Relaxed structures: Pm-3m RuAl(110) on C2/m As2Te3(100)

7 cells of RuAl(110) on 2 of As2Te3(100), with [1-10] along [010]; the film is strained by −3.9% and −4.5% in the plane and +3.0% along its normal. The learned potential PET-MAD placed the film on the substrate, for up to three pairs of terminations. DFT then relaxed up to 6 Å on each side of the interface, with the rest of the substrate held and the rest of the film rigid, and the same atoms of each slab alone.

The interface (42 Al, 32 As, 42 Ru and 48 Te atoms), relaxed in r2SCAN+rVV10:
164
Lattice="4.0217 0 0 0 20.045 0 0 0 56" pbc="T T F"
Te 2.009 5.13 7.279
Te 2.009 15.152 7.279
As 4.021 6.503 8.479
As 4.021 16.526 8.479
Te 4.013 1.828 8.693
Te 4.013 11.85 8.693
As 2.002 3.485 9.819
As 2.002 13.507 9.819
Te 2.004 8.779 10.126
Te 2.004 18.802 10.126
Te 4.019 5.363 10.843
Te 4.019 15.385 10.843
As 4.012 0.605 11.154
As 4.012 10.628 11.154
Te 2.004 2.265 12.274
Te 2.004 12.288 12.274
As 2.011 7.554 12.449
As 2.011 17.576 12.449
Te 0 8.959 13.656
Te 0 18.982 13.656
Te 0 4.615 14.648
Te 0 14.637 14.648
As 2.011 6.02 15.855
As 2.011 16.042 15.855
Te 2.011 1.298 16.031
Te 2.011 11.32 16.031
As 0 2.949 17.14
As 0 12.971 17.14
Te 0 8.182 17.41
Te 0 18.204 17.41
Te 2.011 4.8 18.197
Te 2.011 14.823 18.197
As 2.011 0.011 18.467
As 2.011 10.034 18.467
Te 0 1.662 19.576
Te 0 11.685 19.576
As 0 6.962 19.752
As 0 16.985 19.752
Te 2.011 8.367 20.959
Te 2.011 18.39 20.959
Te 2.011 4.023 21.951
Te 2.011 14.046 21.951
As 0 5.428 23.158
As 0 15.45 23.158
Te 0 0.706 23.334
Te 0 10.728 23.334
As 2.011 2.357 24.443
As 2.011 12.379 24.443
Te 2.011 7.59 24.712
Te 2.011 17.612 24.712
Te 0 4.208 25.5
Te 0 14.231 25.5
As 0 9.442 25.77
As 0 19.464 25.77
Te 2.011 1.07 26.879
Te 2.011 11.093 26.879
As 2.011 6.37 27.055
As 2.011 16.393 27.055
Te 0 7.775 28.262
Te 0 17.798 28.262
Te 0 3.431 29.253
Te 0 13.454 29.253
As 2.012 4.951 30.22
As 2.011 14.972 30.23
Te 2.013 10.502 30.361
Te 2.018 0.413 30.52
As 4.019 12.089 31.747
As 0.001 2.102 31.834
Te 0.005 7.439 32.181
Te 0.019 17.389 32.468
As 2.016 9.153 32.643
Te 2.012 13.875 32.643
Te 2.016 3.923 32.685
As 2.029 19.157 32.825
Te 0.043 6.204 35.621
Te 0.034 0.107 35.731
Te 2.043 16.494 35.743
As 0.012 3.283 35.843
Te 0.026 9.513 35.777
As 0.031 14.359 35.935
Ru 0.033 1.865 37.724
Ru 0.033 16.201 37.689
Ru 0.033 4.76 37.791
Ru 0.034 7.662 37.761
Al 2.044 11.907 38.04
Ru 0.033 13.258 37.984
Ru 0.034 19.072 38.043
Al 2.045 0.418 38.107
Al 2.044 3.313 38.069
Al 2.045 6.237 38.06
Al 2.044 9.073 38.075
Ru 0.034 10.568 38.065
Al 2.044 14.723 38.125
Al 2.045 17.674 38.187
Ru 2.045 1.887 40.139
Al 0.034 3.32 40.097
Ru 2.045 4.758 40.122
Al 0.034 6.199 40.103
Ru 2.045 7.629 40.148
Al 0.034 14.777 40.116
Ru 2.045 16.187 40.138
Al 0.034 0.453 40.157
Al 0.034 9.046 40.155
Ru 2.045 10.485 40.199
Ru 2.045 13.337 40.196
Al 0.034 17.616 40.168
Ru 2.045 19.065 40.236
Al 0.034 11.918 40.3
Al 2.045 0.471 42.348
Ru 0.034 1.898 42.306
Al 2.045 3.326 42.319
Ru 0.035 4.752 42.298
Al 2.045 6.183 42.322
Ru 0.035 7.608 42.309
Al 2.045 9.031 42.334
Al 2.045 14.78 42.339
Ru 0.034 16.206 42.311
Al 2.045 17.63 42.347
Ru 0.034 19.067 42.347
Ru 0.035 10.463 42.363
Al 2.045 11.914 42.356
Ru 0.034 13.362 42.35
Al 0.034 0.457 44.494
Ru 2.046 1.889 44.507
Al 0.034 3.32 44.494
Ru 2.046 4.753 44.507
Al 0.034 6.184 44.494
Ru 2.046 7.616 44.507
Al 0.034 9.047 44.494
Ru 2.046 10.48 44.507
Al 0.034 11.911 44.494
Ru 2.046 13.343 44.507
Al 0.034 14.775 44.494
Ru 2.046 16.207 44.507
Al 0.034 17.638 44.494
Ru 2.046 19.07 44.507
Ru 0.035 1.889 46.646
Ru 0.035 4.752 46.646
Ru 0.035 7.616 46.646
Ru 0.035 10.479 46.646
Ru 0.035 13.343 46.646
Ru 0.035 16.206 46.646
Ru 0.035 19.07 46.646
Al 2.046 0.456 46.663
Al 2.046 3.32 46.663
Al 2.046 6.184 46.663
Al 2.046 9.047 46.663
Al 2.046 11.911 46.663
Al 2.046 14.774 46.663
Al 2.046 17.638 46.663
Al 0.034 0.458 48.79
Ru 2.044 1.89 48.814
Al 0.034 3.321 48.79
Ru 2.044 4.753 48.814
Al 0.034 6.185 48.79
Ru 2.044 7.617 48.814
Al 0.034 9.048 48.79
Ru 2.044 10.48 48.814
Al 0.034 11.912 48.79
Ru 2.044 13.344 48.814
Al 0.034 14.775 48.79
Ru 2.044 16.207 48.814
Al 0.034 17.639 48.79
Ru 2.044 19.071 48.814

The strained slab of Pm-3m RuAl(110) alone (42 Al and 42 Ru atoms), relaxed in r2SCAN+rVV10:
84
Lattice="4.0217 0 0 0 20.045 0 0 0 24" pbc="T T F"
Al 2.06 0.489 6.615
Ru 0.049 1.921 6.585
Al 2.059 3.353 6.616
Ru 0.049 4.785 6.585
Al 2.06 6.216 6.616
Ru 0.049 7.648 6.585
Al 2.06 9.08 6.616
Ru 0.049 10.512 6.585
Al 2.06 11.943 6.615
Ru 0.049 13.375 6.585
Al 2.06 14.807 6.615
Ru 0.049 16.239 6.585
Al 2.06 17.671 6.615
Ru 0.049 19.102 6.585
Al 0.048 0.489 8.753
Ru 2.059 1.921 8.759
Al 0.048 3.353 8.753
Ru 2.059 4.785 8.759
Al 0.048 6.216 8.753
Ru 2.059 7.648 8.759
Al 0.048 9.08 8.753
Ru 2.059 10.512 8.759
Al 0.048 11.943 8.753
Ru 2.059 13.375 8.759
Al 0.048 14.807 8.753
Ru 2.059 16.239 8.759
Al 0.048 17.671 8.754
Ru 2.059 19.102 8.759
Al 2.059 0.489 10.916
Ru 0.048 1.921 10.908
Al 2.059 3.353 10.916
Ru 0.048 4.785 10.908
Al 2.059 6.216 10.916
Ru 0.048 7.648 10.908
Al 2.059 9.08 10.916
Ru 0.048 10.512 10.907
Al 2.059 11.943 10.916
Ru 0.048 13.375 10.908
Al 2.059 14.807 10.916
Ru 0.048 16.239 10.908
Al 2.059 17.671 10.916
Ru 0.048 19.102 10.908
Al 0.047 0.489 13.074
Ru 2.058 1.921 13.087
Al 0.047 3.352 13.074
Ru 2.058 4.785 13.087
Al 0.047 6.216 13.074
Ru 2.058 7.648 13.087
Al 0.047 9.079 13.074
Ru 2.058 10.512 13.087
Al 0.047 11.943 13.074
Ru 2.058 13.375 13.087
Al 0.047 14.807 13.074
Ru 2.058 16.239 13.087
Al 0.047 17.67 13.074
Ru 2.058 19.102 13.087
Al 2.059 0.488 15.242
Ru 0.047 1.921 15.225
Al 2.059 3.352 15.242
Ru 0.047 4.784 15.225
Al 2.059 6.215 15.242
Ru 0.047 7.648 15.225
Al 2.059 9.079 15.242
Ru 0.047 10.511 15.225
Al 2.059 11.943 15.242
Ru 0.047 13.375 15.225
Al 2.059 14.806 15.242
Ru 0.047 16.238 15.225
Al 2.059 17.67 15.242
Ru 0.047 19.102 15.225
Al 0.047 0.49 17.37
Ru 2.057 1.922 17.393
Al 0.047 3.353 17.37
Ru 2.057 4.785 17.393
Al 0.047 6.217 17.37
Ru 2.057 7.649 17.393
Al 0.047 9.08 17.37
Ru 2.057 10.512 17.393
Al 0.047 11.944 17.37
Ru 2.057 13.376 17.393
Al 0.047 14.807 17.37
Ru 2.057 16.239 17.393
Al 0.047 17.671 17.37
Ru 2.057 19.103 17.393
